Relaxed structures from a DFT study of N2H4 adsorbed on α-quartz SiO2(0001) with 9.7 geminal silanols per nm²

They can include metastable forms and reference structures, such as a clean host or a free molecule. Learned potentials proposed many of the starting structures, and made any amorphous part.

A slab (H32N2O84Si35), relaxed in r2SCAN+rVV10 with the first 56 atoms held:
153
Lattice="12.8783 0 0 -6.4392 11.153 0 0 0 26" pbc="T T F"
O 4.898 0.035 5
H 0.004 0.703 5.009
O 0.299 1.628 5
H 8.283 2.296 5.009
O 8.578 3.221 5
H 3.683 3.89 5.009
O 3.978 4.815 5
H -0.916 5.483 5.009
O -0.621 6.408 5
H 7.363 7.076 5.009
O 7.658 8.001 5
H 2.764 8.669 5.009
O 3.058 9.595 5
H -1.836 10.263 5.009
H 6.634 0.006 5.192
H 2.035 1.599 5.192
H 10.314 3.192 5.192
H 5.714 4.786 5.192
H 1.115 6.379 5.192
H -3.485 7.972 5.192
H 4.794 9.565 5.192
O 7.541 0.274 5.441
O 2.942 1.867 5.441
O -1.658 3.46 5.441
O 6.621 5.053 5.441
O 2.022 6.647 5.441
O -2.578 8.24 5.441
O 5.701 9.833 5.441
Si 4.106 0.968 6.098
Si -0.493 2.562 6.098
Si 7.786 4.155 6.098
Si 3.187 5.748 6.098
Si -1.413 7.341 6.098
Si 6.866 8.935 6.098
Si 2.267 10.528 6.098
O 9.677 0.513 6.697
O 5.077 2.107 6.697
O 0.478 3.7 6.697
O 8.757 5.293 6.697
O 4.157 6.887 6.697
O -0.442 8.48 6.697
O -5.042 10.073 6.697
O -0.869 1.538 7.291
O 7.41 3.131 7.291
O 2.81 4.724 7.291
O -1.789 6.317 7.291
O 6.49 7.911 7.291
O 1.891 9.504 7.291
O -2.709 11.097 7.291
Si 10.744 0.739 7.89
Si 6.144 2.333 7.89
Si 1.545 3.926 7.89
Si -3.054 5.519 7.89
Si 5.224 7.113 7.89
Si 0.625 8.706 7.89
Si -3.974 10.299 7.89
O 6.623 0.914 8.478
O 2.025 2.511 8.49
O 10.319 4.096 8.462
O 5.683 5.69 8.491
O 1.101 7.296 8.509
O -3.509 8.875 8.483
O 4.78 10.474 8.488
O 10.047 1.567 9.084
O 5.465 3.162 9.1
O 0.859 4.765 9.089
O 9.148 6.347 9.098
O 4.544 7.946 9.095
O -0.063 9.552 9.09
O -4.636 11.141 9.103
Si 1.759 1.483 9.708
Si 10.005 3.067 9.665
Si 5.406 4.656 9.703
Si 0.823 6.251 9.712
Si -3.779 7.844 9.697
Si 4.503 9.439 9.697
Si -0.092 11.047 9.699
O 8.537 3.31 10.284
O 4.915 0.145 10.399
O 0.295 1.692 10.366
O 3.949 4.843 10.374
O -0.635 6.463 10.377
O 7.641 8.039 10.362
O 3.048 9.64 10.368
O 7.498 0.126 10.811
O 2.89 1.735 10.838
O -1.762 3.277 10.816
O 6.536 4.899 10.835
O -2.639 8.089 10.818
O 5.641 9.669 10.821
O 1.954 6.459 10.851
Si 7.861 4.214 11.44
Si 4.189 1.06 11.523
Si -0.446 2.621 11.463
Si 3.24 5.746 11.514
Si -1.344 7.402 11.487
Si 6.934 8.97 11.48
Si 2.348 10.586 11.477
O 8.929 5.313 11.946
O 9.867 0.519 11.979
O 0.573 3.765 11.954
O 4.314 6.825 12.043
O -0.273 8.492 12
O -4.869 10.052 11.992
O 5.226 2.15 12.104
O 7.486 3.328 12.729
O 3.707 0.177 12.783
O -0.858 1.781 12.785
O 2.777 4.884 12.804
O -1.807 6.574 12.796
O 6.477 8.133 12.783
O 1.896 9.76 12.79
Si 10.776 0.871 13.273
Si 6.242 2.483 13.333
Si 1.455 4.081 13.276
Si -3.063 5.663 13.257
Si 5.247 7.22 13.306
Si 0.649 8.855 13.283
Si -3.963 10.423 13.285
O 6.974 1.189 13.989
H 1.592 1.872 14.036
O -2.327 4.413 13.977
O 6.016 6.01 14.047
O 1.39 7.619 14.012
O -3.226 9.183 14.02
O 5.081 10.769 13.978
H 6.536 0.325 14.134
O 1.948 2.782 14.086
H 10.149 3.54 14.154
O 0.579 5.082 14.235
H 5.682 5.1 14.237
H 7.925 6.36 14.25
H 0.98 6.738 14.161
H -3.63 8.303 14.166
H 4.673 9.897 14.157
H -5.885 11.057 14.239
O 1.502 0.135 14.284
H 8.895 1.55 14.266
O 9.85 1.751 14.294
H -0.373 4.883 14.268
O 8.883 6.553 14.262
H 3.371 7.959 14.279
O 4.327 8.142 14.302
H -1.233 9.613 14.253
O -0.271 9.758 14.296
O 5.53 3.431 14.432
H 4.944 3 15.155
H 3.106 2.343 15.6
N 4.315 0.787 15.919
N 3.966 2.165 16.116
H 5.263 0.659 16.251
H 3.709 0.176 16.459
H 3.816 2.397 17.095

A slab (H32N2O84Si35), relaxed in r2SCAN+rVV10 with the first 56 atoms held:
153
Lattice="12.8783 0 0 -6.4392 11.153 0 0 0 26" pbc="T T F"
O 4.898 0.035 5
H 0.004 0.703 5.009
O 0.299 1.628 5
H 8.283 2.296 5.009
O 8.578 3.221 5
H 3.683 3.89 5.009
O 3.978 4.815 5
H -0.916 5.483 5.009
O -0.621 6.408 5
H 7.363 7.076 5.009
O 7.658 8.001 5
H 2.764 8.669 5.009
O 3.058 9.595 5
H -1.836 10.263 5.009
H 6.634 0.006 5.192
H 2.035 1.599 5.192
H 10.314 3.192 5.192
H 5.714 4.786 5.192
H 1.115 6.379 5.192
H -3.485 7.972 5.192
H 4.794 9.565 5.192
O 7.541 0.274 5.441
O 2.942 1.867 5.441
O -1.658 3.46 5.441
O 6.621 5.053 5.441
O 2.022 6.647 5.441
O -2.578 8.24 5.441
O 5.701 9.833 5.441
Si 4.106 0.968 6.098
Si -0.493 2.562 6.098
Si 7.786 4.155 6.098
Si 3.187 5.748 6.098
Si -1.413 7.341 6.098
Si 6.866 8.935 6.098
Si 2.267 10.528 6.098
O 9.677 0.513 6.697
O 5.077 2.107 6.697
O 0.478 3.7 6.697
O 8.757 5.293 6.697
O 4.157 6.887 6.697
O -0.442 8.48 6.697
O -5.042 10.073 6.697
O -0.869 1.538 7.291
O 7.41 3.131 7.291
O 2.81 4.724 7.291
O -1.789 6.317 7.291
O 6.49 7.911 7.291
O 1.891 9.504 7.291
O -2.709 11.097 7.291
Si 10.744 0.739 7.89
Si 6.144 2.333 7.89
Si 1.545 3.926 7.89
Si -3.054 5.519 7.89
Si 5.224 7.113 7.89
Si 0.625 8.706 7.89
Si -3.974 10.299 7.89
O 6.616 0.913 8.482
O 2.01 2.506 8.486
O 10.306 4.104 8.492
O 5.723 5.69 8.457
O 1.086 7.286 8.495
O -3.497 8.889 8.508
O 4.771 10.468 8.48
O 10.081 1.58 9.102
O 5.45 3.161 9.085
O 0.866 4.758 9.098
O 9.142 6.357 9.089
O 4.549 7.939 9.099
O -0.056 9.54 9.094
O -4.662 11.145 9.091
Si 1.746 1.484 9.709
Si 10.039 3.075 9.709
Si 5.409 4.663 9.662
Si 0.81 6.251 9.707
Si -3.772 7.844 9.711
Si 4.504 9.437 9.695
Si -0.096 11.034 9.694
O 3.943 4.91 10.278
O 4.893 0.083 10.375
O 0.319 1.723 10.43
O 8.577 3.285 10.369
O -0.646 6.44 10.38
O 7.645 8.048 10.371
O 3.045 9.634 10.36
O 7.488 0.12 10.809
O 2.905 1.723 10.81
O -1.706 3.319 10.84
O 6.52 4.873 10.813
O 1.94 6.489 10.84
O -2.64 8.057 10.848
O 5.646 9.682 10.812
Si 3.269 5.806 11.442
Si 4.193 1.033 11.48
Si -0.407 2.66 11.537
Si 7.836 4.218 11.462
Si -1.353 7.349 11.517
Si 6.941 8.992 11.478
Si 2.339 10.575 11.469
O 8.857 5.364 11.949
O 4.333 6.907 11.949
O 9.861 0.508 11.966
O 5.271 2.118 11.985
O -0.278 8.427 12.044
O -4.855 10.078 11.978
O 0.63 3.754 12.102
O 2.903 4.905 12.722
O 3.733 0.213 12.795
O -0.898 1.808 12.826
O 7.424 3.384 12.787
O -1.823 6.49 12.807
O 6.477 8.174 12.793
O 1.881 9.754 12.78
Si 10.746 0.867 13.273
Si 6.181 2.473 13.279
Si 1.637 4.101 13.338
Si -3.145 5.684 13.272
Si 5.22 7.266 13.258
Si 0.659 8.828 13.305
Si -3.95 10.45 13.271
O 6.928 1.218 13.981
O 2.321 2.803 14.034
O 5.956 6.02 13.982
O 1.438 7.623 14.04
O -3.213 9.218 14.009
O 5.062 10.784 13.996
H 1.935 1.907 14.107
H 9.868 3.482 14.051
O 10.237 4.386 14.081
H 6.52 0.347 14.166
H 5.554 5.149 14.166
H 1.114 6.702 14.217
O 8.855 6.679 14.234
H -3.625 8.339 14.163
H 4.66 9.906 14.169
H -5.849 11.143 14.236
O 1.541 0.201 14.257
H 8.822 1.484 14.256
O 9.772 1.714 14.286
H 4.308 3.155 14.3
O 5.261 3.357 14.301
H 7.903 6.477 14.275
H 3.331 7.972 14.252
O 4.289 8.167 14.256
H -1.217 9.561 14.288
O -0.262 9.749 14.3
O 0.927 5.077 14.404
H 0.321 4.713 15.186
H 0.093 2.414 15.558
H -1.539 4.392 15.741
H 11.451 2.279 16.133
N -0.662 4.145 16.197
N -0.526 2.715 16.304
H -0.651 4.524 17.136

A slab (H32N2O84Si35), relaxed in r2SCAN+rVV10 with the first 56 atoms held:
153
Lattice="12.8783 0 0 -6.4392 11.153 0 0 0 26" pbc="T T F"
O 4.898 0.035 5
H 0.004 0.703 5.009
O 0.299 1.628 5
H 8.283 2.296 5.009
O 8.578 3.221 5
H 3.683 3.89 5.009
O 3.978 4.815 5
H -0.916 5.483 5.009
O -0.621 6.408 5
H 7.363 7.076 5.009
O 7.658 8.001 5
H 2.764 8.669 5.009
O 3.058 9.595 5
H -1.836 10.263 5.009
H 6.634 0.006 5.192
H 2.035 1.599 5.192
H 10.314 3.192 5.192
H 5.714 4.786 5.192
H 1.115 6.379 5.192
H -3.485 7.972 5.192
H 4.794 9.565 5.192
O 7.541 0.274 5.441
O 2.942 1.867 5.441
O -1.658 3.46 5.441
O 6.621 5.053 5.441
O 2.022 6.647 5.441
O -2.578 8.24 5.441
O 5.701 9.833 5.441
Si 4.106 0.968 6.098
Si -0.493 2.562 6.098
Si 7.786 4.155 6.098
Si 3.187 5.748 6.098
Si -1.413 7.341 6.098
Si 6.866 8.935 6.098
Si 2.267 10.528 6.098
O 9.677 0.513 6.697
O 5.077 2.107 6.697
O 0.478 3.7 6.697
O 8.757 5.293 6.697
O 4.157 6.887 6.697
O -0.442 8.48 6.697
O -5.042 10.073 6.697
O -0.869 1.538 7.291
O 7.41 3.131 7.291
O 2.81 4.724 7.291
O -1.789 6.317 7.291
O 6.49 7.911 7.291
O 1.891 9.504 7.291
O -2.709 11.097 7.291
Si 10.744 0.739 7.89
Si 6.144 2.333 7.89
Si 1.545 3.926 7.89
Si -3.054 5.519 7.89
Si 5.224 7.113 7.89
Si 0.625 8.706 7.89
Si -3.974 10.299 7.89
O 6.611 0.913 8.486
O 2.026 2.511 8.492
O 10.322 4.096 8.458
O 5.686 5.693 8.496
O 1.102 7.296 8.508
O -3.507 8.875 8.48
O 4.778 10.472 8.483
O 10.049 1.567 9.085
O 5.465 3.166 9.098
O 0.863 4.764 9.09
O 9.149 6.346 9.099
O 4.543 7.947 9.094
O -0.063 9.552 9.091
O -4.637 11.14 9.102
Si 1.76 1.482 9.709
Si 10.008 3.069 9.663
Si 5.41 4.657 9.707
Si 0.827 6.251 9.711
Si -3.775 7.844 9.695
Si 4.503 9.44 9.694
Si -0.094 11.044 9.708
O 8.542 3.315 10.279
O 4.917 0.13 10.427
O 0.298 1.692 10.368
O 3.953 4.847 10.379
O -0.635 6.454 10.37
O 7.644 8.04 10.36
O 3.053 9.643 10.373
O 7.503 0.129 10.812
O 2.893 1.727 10.839
O -1.759 3.279 10.814
O 6.54 4.895 10.84
O 1.959 6.464 10.848
O -2.633 8.089 10.813
O 5.648 9.678 10.81
Si 7.868 4.211 11.443
Si 4.192 1.066 11.536
Si -0.443 2.625 11.463
Si 3.246 5.755 11.517
Si -1.338 7.399 11.478
Si 6.938 8.98 11.47
Si 2.354 10.592 11.48
O 0.577 3.771 11.95
O 8.933 5.312 11.95
O 9.87 0.524 11.986
O 4.321 6.833 12.045
O -0.256 8.483 11.978
O -4.858 10.067 11.968
O 5.23 2.159 12.1
O 7.501 3.311 12.724
O 3.702 0.213 12.824
O -0.854 1.789 12.786
O 2.776 4.896 12.806
O -1.802 6.58 12.792
O 6.481 8.157 12.78
O 1.894 9.771 12.794
Si 10.781 0.878 13.279
Si 6.236 2.505 13.338
Si 1.455 4.089 13.273
Si -3.059 5.672 13.258
Si 5.259 7.233 13.305
Si 0.65 8.855 13.271
Si -3.97 10.425 13.273
O 6.919 1.206 14.035
H 1.59 1.888 14.049
O -2.322 4.425 13.983
O 6.036 6.027 14.041
O 1.387 7.623 14.01
O -3.215 9.189 13.996
O 5.09 10.776 13.981
H 6.534 0.309 14.101
O 1.959 2.791 14.08
H 10.154 3.554 14.167
O 0.578 5.085 14.235
H 5.71 5.107 14.219
H 0.976 6.744 14.164
H -3.617 8.312 14.169
H -1.249 9.551 14.234
H 4.681 9.906 14.167
O 1.499 0.121 14.288
H 8.909 1.56 14.302
O 9.862 1.763 14.301
H -0.374 4.883 14.277
H 7.932 6.377 14.254
O 8.89 6.572 14.256
H 3.384 7.967 14.291
O 4.339 8.155 14.302
O -0.297 9.761 14.257
H -5.89 11.044 14.262
O 5.524 3.479 14.405
H 4.926 3.106 15.187
H 4.75 0.792 15.609
H 3.074 2.755 15.722
H 3.207 0.644 16.122
N 3.946 2.521 16.195
N 4.094 1.093 16.323
H 3.934 2.913 17.129

A slab (H32N2O84Si35), relaxed in r2SCAN+rVV10 with the first 56 atoms held:
153
Lattice="12.8783 0 0 -6.4392 11.153 0 0 0 26" pbc="T T F"
O 4.898 0.035 5
H 0.004 0.703 5.009
O 0.299 1.628 5
H 8.283 2.296 5.009
O 8.578 3.221 5
H 3.683 3.89 5.009
O 3.978 4.815 5
H -0.916 5.483 5.009
O -0.621 6.408 5
H 7.363 7.076 5.009
O 7.658 8.001 5
H 2.764 8.669 5.009
O 3.058 9.595 5
H -1.836 10.263 5.009
H 6.634 0.006 5.192
H 2.035 1.599 5.192
H 10.314 3.192 5.192
H 5.714 4.786 5.192
H 1.115 6.379 5.192
H -3.485 7.972 5.192
H 4.794 9.565 5.192
O 7.541 0.274 5.441
O 2.942 1.867 5.441
O -1.658 3.46 5.441
O 6.621 5.053 5.441
O 2.022 6.647 5.441
O -2.578 8.24 5.441
O 5.701 9.833 5.441
Si 4.106 0.968 6.098
Si -0.493 2.562 6.098
Si 7.786 4.155 6.098
Si 3.187 5.748 6.098
Si -1.413 7.341 6.098
Si 6.866 8.935 6.098
Si 2.267 10.528 6.098
O 9.677 0.513 6.697
O 5.077 2.107 6.697
O 0.478 3.7 6.697
O 8.757 5.293 6.697
O 4.157 6.887 6.697
O -0.442 8.48 6.697
O -5.042 10.073 6.697
O -0.869 1.538 7.291
O 7.41 3.131 7.291
O 2.81 4.724 7.291
O -1.789 6.317 7.291
O 6.49 7.911 7.291
O 1.891 9.504 7.291
O -2.709 11.097 7.291
Si 10.744 0.739 7.89
Si 6.144 2.333 7.89
Si 1.545 3.926 7.89
Si -3.054 5.519 7.89
Si 5.224 7.113 7.89
Si 0.625 8.706 7.89
Si -3.974 10.299 7.89
O 6.604 0.913 8.5
O 2.025 2.518 8.51
O 10.291 4.095 8.481
O 5.693 5.691 8.479
O 1.091 7.286 8.487
O -3.493 8.885 8.493
O 4.807 10.469 8.453
O 10.067 1.564 9.099
O 5.462 3.167 9.094
O 0.855 4.772 9.09
O 9.159 6.361 9.1
O 4.53 7.94 9.086
O -0.054 9.539 9.098
O -4.656 11.139 9.089
Si 1.748 1.472 9.712
Si 10.02 3.062 9.694
Si 5.421 4.661 9.692
Si 0.823 6.263 9.708
Si -3.76 7.855 9.71
Si 4.488 9.443 9.658
Si -0.111 11.029 9.71
O 3.019 9.693 10.266
O 4.872 0.061 10.384
O 0.287 1.68 10.371
O 8.559 3.257 10.354
O 3.972 4.861 10.376
O -0.604 6.504 10.427
O 7.655 8.068 10.368
O 7.457 0.113 10.845
O -1.719 3.305 10.815
O 6.569 4.905 10.803
O 1.982 6.499 10.812
O -2.629 8.097 10.842
O 5.595 9.654 10.812
O 2.879 1.681 10.851
Si 2.35 10.579 11.438
Si 4.165 0.971 11.521
Si -0.422 2.62 11.48
Si 7.86 4.207 11.461
Si 3.269 5.809 11.482
Si -1.331 7.435 11.54
Si 6.912 9 11.461
O -4.951 10.15 11.948
O 9.854 0.525 11.951
O 5.244 2.046 12.048
O 0.654 3.711 11.983
O 8.949 5.288 11.952
O 4.344 6.897 11.987
O -0.297 8.531 12.107
O 1.99 9.665 12.711
O 3.693 0.115 12.814
O -0.879 1.793 12.791
O 7.398 3.393 12.774
O 2.812 4.985 12.795
O -1.816 6.58 12.826
O 6.499 8.164 12.784
Si 10.742 0.885 13.258
Si 6.184 2.461 13.302
Si 1.564 4.074 13.275
Si -3.052 5.64 13.269
Si 5.256 7.253 13.278
Si 0.716 8.88 13.336
Si -4.063 10.441 13.269
O 6.967 1.266 14.047
O 2.305 2.829 13.995
O -2.303 4.396 13.982
O 6.002 5.999 13.981
O 1.397 7.59 14.045
H -3.924 8.226 14.029
O -3.55 9.13 14.045
O 5.042 10.792 13.982
H 6.682 0.321 14.181
H 1.886 1.957 14.154
H 10.17 3.522 14.159
H 5.594 5.128 14.167
H 7.899 6.255 14.245
H 0.984 6.713 14.167
H 4.638 9.922 14.165
H 0.548 0.073 14.282
O 1.504 0.266 14.261
H 8.851 1.593 14.252
O 9.811 1.781 14.259
H 4.297 3.194 14.266
O 5.253 3.372 14.298
H -0.325 4.773 14.254
O 0.629 4.966 14.279
O 8.846 6.49 14.269
H 3.383 7.938 14.297
O 4.337 8.137 14.301
O 0.023 9.898 14.374
H -0.633 9.643 15.162
H 4.542 0.261 15.487
H -2.427 8.98 15.771
N -1.716 9.569 16.2
H -3.197 10.937 16.343
N -2.182 10.923 16.33
H -1.488 9.227 17.125
